Relaxed structures: R-3m RbPrSe2(10-14) on I-42d CuGaS2(101)

3 cells of RbPrSe2(10-14) on 4 of CuGaS2(101), with [12-3-1] along [010]; the film is strained by +2.9% and −2.0% in the plane and −0.1% along its normal. The learned potential PET-MAD placed the film on the substrate, for up to three pairs of terminations. DFT then relaxed up to 6 Å on each side of the interface, with the rest of the substrate held and the rest of the film rigid, and the same atoms of each slab alone.

The interface (40 Cu, 40 Ga, 18 Pr, 18 Rb, 80 S and 36 Se atoms), relaxed in r2SCAN+rVV10:
232
Lattice="10.611 0 0 5.3055 11.7306 0 0 0 56" pbc="T T F"
S 3.98 5.031 7.389
S 9.285 5.031 7.389
S 6.632 10.896 7.389
S 11.938 10.896 7.389
S 1.266 2.735 8.376
S 6.571 2.735 8.376
S 3.919 8.601 8.376
S 9.224 8.601 8.376
Ga 2.272 0.771 8.514
Ga 7.577 0.771 8.514
Ga 4.925 6.636 8.514
Ga 10.23 6.636 8.514
Ga 2.645 4.394 9.068
Ga 7.95 4.394 9.068
Ga 5.298 10.259 9.068
Ga 10.603 10.259 9.068
S 4.054 0.371 9.797
S 9.36 0.371 9.797
S 6.707 6.236 9.797
S 12.012 6.236 9.797
Cu 5.404 2.175 10.257
Cu 10.71 2.175 10.257
Cu 8.057 8.04 10.257
Cu 13.363 8.04 10.257
S 3.967 3.873 10.899
S 9.272 3.873 10.899
S 6.619 9.738 10.899
S 11.925 9.738 10.899
Cu 5.272 5.646 11.48
Cu 10.578 5.646 11.48
Cu 7.925 11.511 11.48
Cu 13.231 11.511 11.48
S 1.327 1.569 12.091
S 6.632 1.569 12.091
S 3.98 7.435 12.091
S 9.285 7.435 12.091
Ga 2.653 3.332 12.681
Ga 7.958 3.332 12.681
Ga 5.306 9.197 12.681
Ga 10.611 9.197 12.681
S 6.629 5.098 13.272
S 11.935 5.098 13.272
S 9.282 10.964 13.272
S 14.588 10.964 13.272
Ga 5.306 0.999 13.864
Ga 10.611 0.999 13.864
Ga 7.958 6.865 13.864
Ga 13.264 6.865 13.864
S 3.979 2.767 14.457
S 9.285 2.767 14.457
S 6.632 8.632 14.457
S 11.937 8.632 14.457
Cu 5.306 4.532 15.047
Cu 10.611 4.532 15.047
Cu 7.958 10.397 15.047
Cu 13.264 10.397 15.047
S 1.329 0.433 15.638
S 6.634 0.433 15.638
S 3.982 6.298 15.638
S 9.287 6.298 15.638
Cu 2.653 2.199 16.23
Cu 7.958 2.199 16.23
Cu 5.306 8.065 16.23
Cu 10.611 8.065 16.23
S 6.632 3.964 16.819
S 11.937 3.964 16.819
S 9.285 9.83 16.819
S 14.59 9.83 16.819
Ga 2.653 5.732 17.413
Ga 7.958 5.732 17.413
Ga 5.306 11.597 17.413
Ga 10.611 11.597 17.413
S 3.977 1.633 18.004
S 9.282 1.633 18.004
S 6.629 7.498 18.004
S 11.935 7.498 18.004
Ga 5.306 3.399 18.595
Ga 10.611 3.399 18.595
Ga 7.958 9.264 18.595
Ga 13.264 9.264 18.595
S 3.979 5.166 19.189
S 9.285 5.166 19.189
S 6.632 11.032 19.189
S 11.937 11.032 19.189
Cu 2.653 1.066 19.779
Cu 7.958 1.066 19.779
Cu 5.306 6.931 19.779
Cu 10.611 6.931 19.779
S 1.329 2.832 20.37
S 6.634 2.832 20.37
S 3.982 8.698 20.37
S 9.287 8.698 20.37
Cu 2.653 4.599 20.962
Cu 7.958 4.599 20.962
Cu 5.306 10.464 20.962
Cu 10.611 10.464 20.962
S 3.979 0.499 21.551
S 9.285 0.499 21.551
S 6.632 6.364 21.551
S 11.937 6.364 21.551
Ga 5.306 2.266 22.144
Ga 10.611 2.266 22.144
Ga 7.958 8.131 22.144
Ga 13.264 8.131 22.144
S 3.977 4.032 22.736
S 9.282 4.032 22.736
S 6.629 9.898 22.736
S 11.935 9.898 22.736
Ga 5.306 5.798 23.327
Ga 10.611 5.798 23.327
Ga 7.958 11.664 23.327
Ga 13.264 11.664 23.327
S 1.326 1.701 23.921
S 6.632 1.701 23.921
S 3.979 7.566 23.921
S 9.285 7.566 23.921
Cu 2.653 3.466 24.51
Cu 7.958 3.466 24.51
Cu 5.306 9.331 24.51
Cu 10.611 9.331 24.51
S 6.638 5.224 25.109
S 11.948 5.232 25.096
S 9.251 11.075 25.125
S 14.632 11.115 25.095
Cu 5.265 1.117 25.669
Cu 7.961 6.992 25.709
Cu 13.245 7.008 25.672
Cu 10.682 1.112 25.753
S 9.331 2.909 26.212
S 11.99 8.822 26.237
S 3.955 2.892 26.282
S 6.625 8.755 26.286
Ga 5.289 4.638 26.871
Ga 10.636 4.651 26.878
Ga 7.917 10.529 26.925
Ga 13.358 10.532 26.901
S 6.674 0.563 27.372
S 3.983 6.419 27.406
S 9.376 6.478 27.429
S 1.306 0.544 27.591
Ga 7.986 2.345 27.948
Ga 10.733 8.249 28.046
Ga 2.695 2.3 28.118
Ga 5.284 8.183 28.056
Cu 5.016 0.184 28.742
S 6.687 4.122 28.658
S 11.91 4.081 28.713
S 9.284 9.922 28.705
S 14.712 10.034 28.716
Cu 12.955 6.044 28.81
Cu 7.733 6.12 28.827
Cu 0.171 0.047 29.615
S 9.16 1.664 29.674
S 11.927 7.716 29.812
S 3.931 1.743 29.88
S 6.377 7.53 29.898
Cu 10.338 3.482 30.207
Cu 8.228 8.731 30.247
Cu 5.722 3 30.3
Cu 13.283 9.406 30.332
Se 1.091 0.166 31.879
Rb 9.951 11.217 32.162
Rb 2.747 3.452 32.292
Pr 5.496 9.154 32.335
Pr 9.066 1.438 32.433
Se 9.989 4.286 32.371
Pr 7.207 5.449 32.401
Se 13.293 10.306 32.531
Se 6.26 2.611 32.57
Se 8.369 8.233 32.562
Se 4.391 6.375 32.674
Rb 11.599 7.212 32.731
Se 5.451 9.254 35.339
Rb 1.817 0.54 35.427
Se 8.989 1.411 35.423
Se 7.24 5.348 35.362
Pr 6.193 2.533 35.587
Rb 10.622 4.47 35.647
Pr 4.443 6.435 35.589
Pr 13.278 10.335 35.584
Rb 8.84 8.419 35.727
Se 10.501 11.457 35.741
Se 3.409 3.608 35.766
Se 12.267 7.544 35.859
Se 6.223 2.524 38.59
Se 4.454 6.434 38.59
Se 13.297 10.344 38.59
Rb 9.601 1.679 38.777
Pr 3.412 3.632 38.776
Rb 7.832 5.59 38.777
Pr 12.255 7.542 38.776
Rb 6.064 9.5 38.777
Pr 10.486 11.453 38.776
Se 2.371 0.834 38.963
Se 11.213 4.744 38.963
Se 9.445 8.655 38.963
Se 3.42 3.631 41.784
Se 12.262 7.541 41.784
Se 10.494 11.451 41.784
Pr 2.377 0.829 41.97
Rb 6.798 2.786 41.971
Pr 11.22 4.739 41.97
Rb 5.029 6.696 41.971
Pr 9.451 8.649 41.97
Rb 13.872 10.607 41.971
Se 10.179 1.941 42.157
Se 8.41 5.851 42.157
Se 6.642 9.761 42.157
Se 2.332 0.818 45.028
Se 11.175 4.728 45.028
Se 9.406 8.638 45.028
Pr 10.159 1.921 45.212
Rb 3.921 3.853 45.19
Pr 8.39 5.832 45.212
Rb 12.763 7.763 45.19
Pr 6.622 9.742 45.212
Rb 10.995 11.673 45.19
Se 7.322 3.003 45.29
Se 5.553 6.913 45.29
Se 14.396 10.823 45.29
Se 9.998 1.852 48.208
Pr 7.161 2.934 48.2
Se 8.23 5.763 48.208
Pr 5.393 6.844 48.2
Se 6.461 9.673 48.208
Pr 14.235 10.754 48.2
Rb 2.833 1.015 48.508
Rb 11.676 4.925 48.508
Rb 9.907 8.835 48.508
Se 6.261 0.173 48.561
Se 4.493 4.083 48.561
Se 13.335 7.994 48.561

The strained slab of R-3m RbPrSe2(10-14) alone (18 Pr, 18 Rb and 36 Se atoms), relaxed in r2SCAN+rVV10:
72
Lattice="10.611 0 0 5.3055 11.7306 0 0 0 30.24" pbc="T T F"
Se 1.191 0.344 6.984
Rb 2.877 3.418 6.979
Se 10.032 4.253 6.981
Rb 11.718 7.327 6.989
Se 8.264 8.163 6.98
Rb 9.95 11.24 6.978
Se 6.317 2.583 7.324
Se 4.548 6.494 7.325
Se 13.391 10.404 7.324
Pr 9.139 1.498 7.375
Pr 7.369 5.408 7.373
Pr 5.601 9.319 7.375
Se 8.984 1.433 10.243
Se 7.215 5.343 10.241
Se 5.447 9.252 10.242
Rb 1.798 0.587 10.336
Pr 6.152 2.514 10.313
Rb 10.641 4.499 10.331
Pr 4.384 6.424 10.313
Rb 8.871 8.408 10.332
Pr 13.226 10.335 10.314
Se 3.386 3.625 10.49
Se 12.229 7.535 10.49
Se 10.461 11.445 10.489
Se 6.158 2.507 13.341
Se 4.39 6.417 13.341
Se 13.232 10.327 13.341
Rb 9.536 1.662 13.528
Pr 3.348 3.615 13.527
Rb 7.768 5.573 13.528
Pr 12.19 7.525 13.527
Rb 5.999 9.483 13.528
Pr 10.422 11.435 13.527
Se 2.306 0.817 13.714
Se 11.149 4.727 13.714
Se 9.38 8.637 13.714
Se 3.355 3.614 16.536
Se 12.198 7.524 16.536
Se 10.429 11.434 16.536
Pr 2.313 0.811 16.721
Rb 6.733 2.769 16.722
Pr 11.155 4.722 16.721
Rb 4.965 6.679 16.722
Pr 9.387 8.632 16.721
Rb 13.807 10.589 16.722
Se 10.114 1.924 16.908
Se 8.346 5.834 16.908
Se 6.577 9.744 16.908
Se 2.268 0.801 19.779
Se 11.11 4.711 19.779
Se 9.342 8.621 19.779
Rb 3.856 3.836 19.941
Rb 12.699 7.746 19.941
Rb 10.93 11.656 19.941
Pr 10.094 1.904 19.963
Se 7.258 2.986 20.042
Pr 8.326 5.814 19.963
Se 5.489 6.896 20.042
Pr 6.557 9.725 19.963
Se 14.332 10.806 20.042
Se 9.934 1.835 22.959
Pr 7.097 2.917 22.952
Se 8.165 5.745 22.959
Pr 5.328 6.827 22.952
Se 6.397 9.656 22.959
Pr 14.171 10.737 22.952
Se 6.197 0.156 23.312
Rb 2.769 0.998 23.259
Se 4.428 4.066 23.312
Rb 11.611 4.908 23.259
Se 13.271 7.977 23.312
Rb 9.843 8.818 23.259

The interface (40 Cu, 40 Ga, 18 Pr, 18 Rb, 80 S and 36 Se atoms), relaxed in r2SCAN+rVV10:
232
Lattice="10.611 0 0 5.3055 11.7306 0 0 0 56" pbc="T T F"
S 3.659 1.563 7.287
S 8.964 1.563 7.287
S 6.312 7.428 7.287
S 11.617 7.428 7.287
Cu 5.232 0.267 7.841
Cu 10.538 0.267 7.841
Cu 7.885 6.132 7.841
Cu 13.191 6.132 7.841
Cu 5.001 2.854 8.493
Cu 10.306 2.854 8.493
Cu 7.653 8.719 8.493
Cu 12.959 8.719 8.493
S 4.074 4.95 8.793
S 9.38 4.95 8.793
S 6.727 10.816 8.793
S 12.033 10.816 8.793
Ga 2.738 0.956 9.244
Ga 8.043 0.956 9.244
Ga 5.391 6.821 9.244
Ga 10.696 6.821 9.244
S 1.361 2.685 9.949
S 6.666 2.685 9.949
S 4.013 8.55 9.949
S 9.319 8.55 9.949
Ga 2.645 4.486 10.539
Ga 7.951 4.486 10.539
Ga 5.298 10.351 10.539
Ga 10.603 10.351 10.539
S 3.971 0.38 11.123
S 9.276 0.38 11.123
S 6.624 6.245 11.123
S 11.929 6.245 11.123
Cu 5.306 2.138 11.7
Cu 10.612 2.138 11.7
Cu 7.959 8.004 11.7
Cu 13.264 8.004 11.7
S 3.982 3.899 12.3
S 9.287 3.899 12.3
S 6.634 9.764 12.3
S 11.94 9.764 12.3
Cu 5.305 5.665 12.891
Cu 10.611 5.665 12.891
Cu 7.958 11.53 12.891
Cu 13.264 11.53 12.891
S 1.326 1.565 13.481
S 6.632 1.565 13.481
S 3.979 7.43 13.481
S 9.285 7.43 13.481
Ga 2.653 3.332 14.074
Ga 7.958 3.332 14.074
Ga 5.306 9.197 14.074
Ga 10.611 9.197 14.074
S 6.629 5.098 14.666
S 11.935 5.098 14.666
S 9.282 10.964 14.666
S 14.588 10.964 14.666
Ga 5.306 0.999 15.257
Ga 10.611 0.999 15.257
Ga 7.958 6.865 15.257
Ga 13.264 6.865 15.257
S 3.979 2.767 15.851
S 9.285 2.767 15.851
S 6.632 8.632 15.851
S 11.937 8.632 15.851
Cu 5.306 4.532 16.44
Cu 10.611 4.532 16.44
Cu 7.958 10.397 16.44
Cu 13.264 10.397 16.44
S 1.329 0.433 17.032
S 6.634 0.433 17.032
S 3.982 6.298 17.032
S 9.287 6.298 17.032
Cu 2.653 2.199 17.623
Cu 7.958 2.199 17.623
Cu 5.306 8.065 17.623
Cu 10.611 8.065 17.623
S 6.632 3.964 18.212
S 11.937 3.964 18.212
S 9.285 9.83 18.212
S 14.59 9.83 18.212
Ga 2.653 5.732 18.806
Ga 7.958 5.732 18.806
Ga 5.306 11.597 18.806
Ga 10.611 11.597 18.806
S 3.977 1.633 19.398
S 9.282 1.633 19.398
S 6.629 7.498 19.398
S 11.935 7.498 19.398
Ga 5.306 3.399 19.989
Ga 10.611 3.399 19.989
Ga 7.958 9.264 19.989
Ga 13.264 9.264 19.989
S 3.979 5.166 20.583
S 9.285 5.166 20.583
S 6.632 11.032 20.583
S 11.937 11.032 20.583
Cu 2.653 1.066 21.172
Cu 7.958 1.066 21.172
Cu 5.306 6.931 21.172
Cu 10.611 6.931 21.172
S 1.329 2.832 21.764
S 6.634 2.832 21.764
S 3.982 8.698 21.764
S 9.287 8.698 21.764
Cu 2.653 4.599 22.355
Cu 7.958 4.599 22.355
Cu 5.306 10.464 22.355
Cu 10.611 10.464 22.355
S 3.979 0.499 22.944
S 9.285 0.499 22.944
S 6.632 6.364 22.944
S 11.937 6.364 22.944
Ga 5.306 2.266 23.538
Ga 10.611 2.266 23.538
Ga 7.958 8.131 23.538
Ga 13.264 8.131 23.538
S 3.977 4.032 24.13
S 9.282 4.032 24.13
S 6.629 9.898 24.13
S 11.935 9.898 24.13
Ga 5.314 5.796 24.701
Ga 10.609 5.799 24.711
Ga 7.979 11.647 24.735
Ga 13.287 11.656 24.729
S 1.356 1.683 25.307
S 6.61 1.665 25.331
S 4.02 7.575 25.289
S 9.277 7.561 25.317
Cu 2.676 3.442 25.922
Cu 7.932 3.455 25.902
Cu 10.578 9.352 25.932
Cu 5.367 9.312 25.973
S 11.921 5.197 26.465
S 6.65 5.268 26.461
S 14.657 11.126 26.483
S 9.229 11.082 26.574
Cu 13.358 6.861 27.02
Cu 7.982 7.043 27.15
Cu 10.829 1.047 27.194
Cu 5.342 1.08 27.175
S 9.402 2.81 27.524
S 12.109 8.719 27.496
S 4.026 2.89 27.683
S 6.612 8.738 27.812
Ga 5.26 4.731 28.209
Ga 13.349 10.518 28.244
Ga 10.584 4.677 28.251
Ga 7.839 10.6 28.402
Ga 10.344 8.344 28.738
Ga 7.647 2.358 28.79
S 3.884 6.353 28.892
S 6.599 0.431 28.99
S 9.277 6.428 28.951
S 1.414 0.685 29.098
Ga 2.756 2.543 29.566
Ga 5.213 8.07 29.583
S 6.915 4.215 29.693
S 14.61 9.931 29.947
S 11.796 4.102 30.001
S 9.342 9.866 29.995
Se 3.92 2.779 31.724
Se 5.833 7.144 31.795
Rb 12.938 6.185 32.091
Rb 10.947 2.02 32.312
Pr 4.964 0.046 32.423
Pr 6.697 4.138 32.539
Pr 8.569 8.157 32.488
Se 7.646 1.402 32.699
Se 9.36 5.255 32.727
Se 7.523 10.868 32.676
Se 11.393 9.076 32.751
Rb 14.805 10.135 32.886
Se 4.93 0.22 35.42
Rb 3.176 3.221 35.531
Se 6.564 4.184 35.48
Se 8.448 8.044 35.476
Rb 5.022 7.254 35.639
Pr 7.663 1.354 35.691
Pr 9.475 5.24 35.657
Pr 11.243 9.129 35.698
Se 12.273 6.312 35.837
Rb 6.88 11.116 35.825
Se 10.459 2.416 35.858
Se 14.003 10.283 35.961
Se 7.672 1.324 38.689
Se 9.44 5.234 38.689
Se 11.209 9.144 38.689
Rb 4.294 0.479 38.876
Pr 10.483 2.432 38.875
Rb 6.062 4.39 38.876
Pr 12.251 6.342 38.875
Rb 7.831 8.3 38.876
Pr 14.02 10.252 38.875
Se 2.681 3.544 39.062
Se 4.45 7.455 39.062
Se 6.218 11.365 39.062
Se 10.475 2.43 41.883
Se 12.243 6.341 41.883
Se 14.012 10.251 41.883
Rb 7.097 1.586 42.07
Pr 2.675 3.539 42.069
Rb 8.865 5.496 42.07
Pr 4.443 7.449 42.069
Rb 10.634 9.406 42.07
Pr 6.212 11.359 42.069
Se 3.716 0.741 42.256
Se 5.484 4.651 42.256
Se 7.253 8.561 42.256
Se 2.72 3.528 45.127
Se 4.488 7.438 45.127
Se 6.257 11.348 45.127
Pr 3.736 0.721 45.31
Rb 9.974 2.653 45.289
Pr 5.504 4.631 45.31
Rb 11.742 6.563 45.289
Pr 7.273 8.542 45.31
Rb 13.511 10.473 45.289
Se 6.572 1.803 45.389
Se 8.341 5.713 45.389
Se 10.11 9.623 45.389
Se 3.896 0.652 48.306
Pr 6.733 1.734 48.299
Se 5.665 4.562 48.306
Pr 8.502 5.644 48.299
Se 7.433 8.473 48.306
Pr 10.27 9.554 48.299
Rb 2.219 3.725 48.607
Rb 3.987 7.635 48.607
Rb 5.756 11.545 48.607
Se 9.402 2.884 48.66
Se 11.17 6.794 48.66
Se 12.939 10.704 48.66
